Relaxed surfaces of FeRu (Pm-3m)

Miller indices refer to the conventional cell with roughly a = 3.0 Å. A slab's termination, or an adsorbate's site, needn't be the most stable one. Unless it was free, the lattice is the bulk crystal's, which may come from another functional.

A (110) slab (20 Fe and 20 Ru atoms), relaxed in r2SCAN:
40
Lattice="7.2417 0 0 2.4139 6.8601 0 0 0 22.782" pbc="T T F"
Fe 3.614 0.008 7.168
Fe 6.042 1.707 7.168
Fe 8.442 3.438 7.168
Fe 3.628 5.137 7.168
Ru 1.207 0.858 7.314
Ru 3.621 2.573 7.314
Ru 6.035 4.288 7.314
Ru 8.449 6.003 7.314
Fe 7.241 0.003 9.308
Ru 4.828 0.858 9.268
Fe 2.414 1.712 9.308
Ru 7.242 2.573 9.294
Fe 4.827 3.433 9.308
Ru 2.414 4.288 9.268
Fe 7.242 5.142 9.308
Ru 4.828 6.003 9.294
Ru 1.207 0.858 11.391
Fe 6.033 1.718 11.391
Ru 3.621 2.573 11.391
Fe 1.209 3.427 11.391
Ru 6.035 4.288 11.391
Fe 3.619 5.148 11.391
Ru 8.449 6.003 11.391
Fe 6.037 6.857 11.391
Fe 7.241 0.003 13.474
Ru 4.828 0.858 13.514
Fe 2.414 1.712 13.474
Ru 7.242 2.573 13.488
Fe 4.827 3.433 13.474
Ru 2.414 4.288 13.514
Fe 7.242 5.142 13.474
Ru 4.828 6.003 13.488
Ru 1.207 0.858 15.468
Ru 3.621 2.573 15.468
Ru 6.035 4.288 15.468
Ru 8.449 6.003 15.468
Fe 3.614 0.008 15.614
Fe 6.042 1.707 15.614
Fe 8.442 3.438 15.614
Fe 3.628 5.137 15.614

A (211) slab (36 Fe and 36 Ru atoms), relaxed in r2SCAN:
72
Lattice="4.181 0 0 0 20.5802 0 0 0 24.0756" pbc="T T F"
Fe 2.091 3.577 7.227
Fe 2.091 13.867 7.227
Fe 2.091 8.646 7.313
Fe 2.091 18.936 7.313
Ru 2.091 1.011 7.374
Ru 2.091 6.13 7.415
Ru 2.091 11.301 7.374
Ru 2.091 16.42 7.415
Ru 0 2.511 8.328
Fe 0 5.053 8.324
Ru 0 12.801 8.328
Fe 0 15.343 8.324
Ru 0 7.657 8.388
Fe 0 10.217 8.369
Ru 0 17.948 8.388
Fe 0 20.507 8.369
Ru 2.091 4.287 9.592
Ru 2.091 14.577 9.592
Fe 2.091 1.733 9.65
Fe 2.091 6.862 9.687
Ru 2.091 9.447 9.67
Fe 2.091 12.023 9.65
Fe 2.091 17.152 9.687
Ru 2.091 19.737 9.67
Ru 0 0.838 10.832
Fe 0 3.403 10.792
Ru 0 5.978 10.82
Fe 0 8.56 10.813
Ru 0 11.129 10.832
Fe 0 13.693 10.792
Ru 0 16.268 10.82
Fe 0 18.85 10.813
Fe 2.091 0.002 12.047
Ru 2.091 2.572 12.038
Fe 2.091 5.143 12.028
Ru 2.091 7.718 12.038
Fe 2.091 10.292 12.047
Ru 2.091 12.863 12.038
Fe 2.091 15.433 12.028
Ru 2.091 18.008 12.038
Ru 0 4.307 13.243
Ru 0 14.597 13.243
Fe 0 1.742 13.283
Fe 0 6.875 13.263
Ru 0 9.457 13.256
Fe 0 12.032 13.283
Fe 0 17.165 13.263
Ru 0 19.747 13.256
Fe 2.091 3.413 14.425
Ru 2.091 5.988 14.406
Fe 2.091 8.573 14.388
Fe 2.091 13.702 14.425
Ru 2.091 16.278 14.406
Fe 2.091 18.863 14.388
Ru 2.091 0.858 14.484
Ru 2.091 11.148 14.484
Ru 0 2.634 15.748
Fe 0 5.218 15.706
Ru 0 7.778 15.688
Ru 0 12.924 15.748
Fe 0 15.508 15.706
Ru 0 18.068 15.688
Fe 0 0.092 15.752
Fe 0 10.383 15.752
Ru 2.091 4.134 16.701
Ru 2.091 9.305 16.66
Ru 2.091 14.424 16.701
Ru 2.091 19.595 16.66
Fe 2.091 1.568 16.849
Fe 2.091 6.789 16.763
Fe 2.091 11.858 16.848
Fe 2.091 17.079 16.763

A (100) slab (16 Fe and 16 Ru atoms), relaxed in r2SCAN with the first 16 atoms held:
32
Lattice="4.181 0 0 0 8.3886 0 0 0 24.7855" pbc="T T F"
Fe 2.091 2.1 10.171
Fe 0 4.192 10.175
Fe 2.091 6.294 10.171
Fe 0 8.386 10.175
Ru 0 2.091 11.653
Ru 2.091 4.188 11.653
Ru 0 6.285 11.653
Ru 2.091 8.382 11.653
Fe 2.091 2.081 13.136
Fe 0 4.183 13.132
Fe 2.091 6.276 13.136
Fe 0 8.378 13.132
Ru 0 2.077 14.614
Ru 2.091 4.174 14.614
Ru 0 6.272 14.614
Ru 2.091 8.369 14.614
Fe 0 0.02 7.276
Fe 2.091 2.07 7.284
Fe 0 4.214 7.276
Fe 2.091 6.264 7.284
Ru 0 2.096 8.637
Ru 2.091 4.181 8.602
Ru 0 6.29 8.637
Ru 2.091 8.375 8.602
Fe 2.091 2.134 16.123
Fe 0 4.113 16.131
Fe 2.091 6.329 16.123
Fe 0 8.307 16.131
Ru 2.091 0.11 17.478
Ru 0 1.928 17.495
Ru 2.091 4.304 17.478
Ru 0 6.123 17.495

A (210) slab (32 Fe and 32 Ru atoms), relaxed in r2SCAN:
64
Lattice="7.2724 0 0 2.4037 10.7976 0 0 0 25.0021" pbc="T T F"
Fe 3.57 8.07 7.293
Fe 9.49 10.74 7.326
Ru 2.529 5.913 8.013
Ru 8.51 8.604 8.035
Ru 4.826 0.731 8.093
Ru 3.64 3.22 8.125
Fe 2.31 1.103 8.462
Fe 1.204 3.77 8.516
Fe 7.291 6.406 8.483
Fe 6.081 9.252 8.454
Ru 6.016 4.243 9.139
Ru 4.859 7.024 9.119
Ru 3.615 9.724 9.118
Ru 7.216 1.653 9.165
Fe 3.666 4.878 9.931
Fe 2.448 7.542 9.921
Fe 8.444 10.281 9.899
Fe 4.83 2.199 10.022
Ru 3.586 0.008 10.485
Ru 2.376 2.69 10.505
Ru 1.202 5.384 10.508
Ru 7.229 8.079 10.455
Fe 1.16 0.557 11.125
Fe 7.222 3.259 11.13
Fe 6.028 5.884 11.052
Fe 4.824 8.619 11.117
Ru 6.063 1.082 11.915
Ru 3.642 6.468 11.898
Ru 2.413 9.195 11.879
Ru 4.833 3.821 11.966
Fe 3.623 1.626 12.521
Fe 2.389 4.318 12.53
Fe 8.474 7.025 12.471
Fe 7.239 9.717 12.479
Ru 6.029 7.522 13.035
Ru 1.177 2.148 13.123
Ru 7.221 4.874 13.103
Ru 4.8 10.261 13.086
Fe 6.039 2.724 13.885
Fe 4.835 5.459 13.949
Fe 3.641 8.084 13.872
Fe 2.43 10.786 13.876
Ru 4.873 0.537 14.516
Ru 3.634 3.264 14.546
Ru 2.388 5.959 14.492
Ru 8.487 8.653 14.496
Fe 6.033 9.144 14.979
Fe 2.419 1.063 15.102
Fe 1.143 3.801 15.081
Fe 7.197 6.465 15.07
Ru 3.647 9.691 15.836
Ru 7.248 1.619 15.883
Ru 6.003 4.32 15.882
Ru 4.847 7.1 15.863
Fe 4.782 2.091 16.547
Fe 3.571 4.937 16.518
Fe 2.386 7.573 16.484
Fe 8.552 10.239 16.538
Ru 7.223 8.122 16.876
Ru 6.037 10.612 16.908
Ru 2.353 2.739 16.967
Ru 8.333 5.43 16.988
Fe 1.372 0.602 17.676
Fe 7.293 3.273 17.708

A (221) slab (44 Fe and 44 Ru atoms), relaxed in r2SCAN:
88
Lattice="8.3886 0 0 -0.053 12.5606 0 0 0 25.2632" pbc="T T F"
Fe 0.031 2.752 7.436
Fe 2.094 8.98 7.37
Ru 6.349 1.377 7.835
Ru 2.204 1.241 7.891
Ru 0.003 7.578 7.901
Ru 4.168 7.563 7.892
Fe 4.254 12.392 8.09
Fe 2.058 6.216 8.153
Fe 6.264 6.215 8.229
Fe 8.327 12.556 8.274
Ru 2.078 11.209 8.707
Ru 0.004 4.889 8.76
Ru 4.152 4.907 8.773
Ru 6.28 11.132 8.81
Fe 2.09 3.489 9.112
Fe 6.268 3.525 9.075
Fe -0.01 9.787 9.123
Fe 4.13 9.76 9.072
Ru 4.187 2.045 9.486
Ru 6.248 8.406 9.555
Ru 2.062 8.332 9.713
Ru 0.01 2.096 9.781
Fe 2.093 0.704 10.221
Fe 6.286 0.704 10.164
Fe 4.185 6.948 10.198
Fe 8.322 7.025 10.245
Ru 2.063 5.588 10.646
Ru 4.159 11.851 10.587
Ru 6.268 5.555 10.705
Ru 8.335 11.839 10.723
Fe 4.173 4.113 11.106
Fe 2.068 10.472 11.129
Fe -0.015 4.218 11.198
Fe 6.258 10.444 11.182
Ru 6.299 2.803 11.615
Ru 4.143 9.075 11.604
Ru 2.069 2.792 11.65
Ru 0.004 9.105 11.675
Fe 4.189 1.409 12.017
Fe 6.268 7.72 12.054
Fe 8.376 1.38 12.199
Fe 2.09 7.64 12.19
Ru 4.209 6.244 12.602
Ru 2.051 12.556 12.631
Ru 6.245 12.556 12.632
Ru 8.334 6.308 12.662
Fe 2.064 4.912 13.071
Fe 4.167 11.172 13.065
Fe 6.275 4.832 13.21
Fe -0.035 11.143 13.246
Ru 4.15 3.447 13.588
Ru 6.244 9.749 13.648
Ru 2.085 9.759 13.612
Ru 0.011 3.477 13.659
Fe 2.087 2.079 14.132
Fe 6.285 2.109 14.082
Fe 4.17 8.334 14.064
Fe -0.018 8.44 14.157
Ru 4.208 0.713 14.54
Ru 2.091 6.964 14.616
Ru 6.275 6.997 14.559
Ru 8.384 0.701 14.677
Fe 4.22 5.527 15.019
Fe 2.063 11.848 15.04
Fe 8.357 5.604 15.064
Fe 6.257 11.848 15.099
Ru 2.092 4.218 15.549
Ru 4.145 10.455 15.482
Ru 6.295 4.147 15.709
Ru -0.031 10.508 15.778
Fe 4.164 2.764 16.139
Fe 2.064 9.063 16.15
Fe 0.024 2.792 16.192
Fe 6.276 9.028 16.189
Ru 6.262 1.42 16.453
Ru 0.003 7.645 16.491
Ru 4.151 7.664 16.503
Ru 2.076 1.342 16.556
Fe 6.279 6.337 17.035
Fe 4.162 12.556 16.988
Fe 2.099 6.335 17.108
Fe 8.287 0.161 17.175
Ru -0.013 4.99 17.371
Ru 4.153 4.972 17.363
Ru 6.193 11.175 17.429
Ru 1.948 11.312 17.37
Fe 4.122 9.801 17.827
Fe 2.06 3.571 17.891

A (310) slab (44 Fe and 44 Ru atoms), relaxed in r2SCAN:
88
Lattice="9.3728 0 0 -0.0475 11.8444 0 0 0 23.7771" pbc="T T F"
Fe 3.619 0.037 7.302
Fe 3.604 2.944 7.308
Fe 3.595 5.96 7.302
Fe 3.581 8.866 7.308
Ru 8.591 1.529 7.437
Ru 8.612 4.385 7.377
Ru 8.567 7.451 7.437
Ru 8.588 10.307 7.377
Ru 1.794 1.477 8.144
Fe 6.599 2.98 8.051
Fe 6.633 5.909 8.068
Ru 1.77 7.4 8.144
Fe 6.575 8.902 8.051
Fe 6.61 11.831 8.068
Ru 1.815 4.47 8.188
Ru 1.791 10.392 8.188
Ru 4.719 1.485 9.003
Ru 4.683 4.451 8.977
Ru 4.695 7.407 9.003
Ru 4.659 10.373 8.977
Fe 0.01 2.989 9.214
Fe 9.327 5.902 9.203
Fe -0.014 8.912 9.214
Fe 9.303 11.824 9.203
Fe 2.816 0.024 9.976
Ru 7.438 1.501 9.984
Fe 2.783 2.959 9.983
Ru 7.421 4.425 10.002
Fe 2.792 5.946 9.976
Ru 7.414 7.423 9.984
Fe 2.759 8.881 9.983
Ru 7.397 10.348 10.002
Fe 5.577 0.007 10.906
Fe 5.559 2.958 10.906
Fe 5.553 5.929 10.906
Fe 5.535 8.88 10.906
Ru 0.954 1.478 11.039
Ru 0.956 4.46 11.036
Ru 0.931 7.401 11.039
Ru 0.932 10.382 11.036
Fe 8.413 -0.001 11.869
Ru 3.736 1.486 11.889
Fe 8.432 2.973 11.908
Ru 3.724 4.447 11.889
Fe 8.389 5.921 11.869
Ru 3.712 7.408 11.889
Fe 8.408 8.895 11.908
Ru 3.7 10.369 11.889
Ru 6.518 1.494 12.738
Ru 6.492 4.434 12.741
Ru 6.494 7.416 12.738
Ru 6.468 10.357 12.741
Fe 1.913 0.015 12.871
Fe 1.895 2.965 12.871
Fe 1.889 5.937 12.871
Fe 1.871 8.888 12.871
Fe 4.689 0.013 13.794
Ru 0.034 1.472 13.793
Fe 4.656 2.949 13.801
Ru 0.027 4.469 13.775
Fe 4.666 5.936 13.794
Ru 0.011 7.394 13.793
Fe 4.633 8.871 13.801
Ru 0.004 10.391 13.775
Fe 7.494 2.993 14.574
Fe 7.438 5.905 14.563
Fe 7.471 8.915 14.574
Fe 7.414 11.827 14.563
Ru 2.753 1.487 14.774
Ru 2.765 4.443 14.8
Ru 2.729 7.41 14.774
Ru 2.742 10.365 14.8
Ru 5.678 1.495 15.633
Ru 5.633 4.425 15.589
Ru 5.654 7.417 15.633
Ru 5.61 10.347 15.589
Fe 0.815 2.986 15.709
Fe 0.849 5.915 15.726
Fe 0.791 8.908 15.709
Fe 0.825 11.837 15.726
Ru 8.254 1.443 16.34
Ru 8.23 7.366 16.34
Ru 8.209 4.51 16.401
Ru 8.186 10.432 16.401
Fe 3.868 0.028 16.469
Fe 3.853 2.935 16.475
Fe 3.844 5.951 16.469
Fe 3.829 8.857 16.475
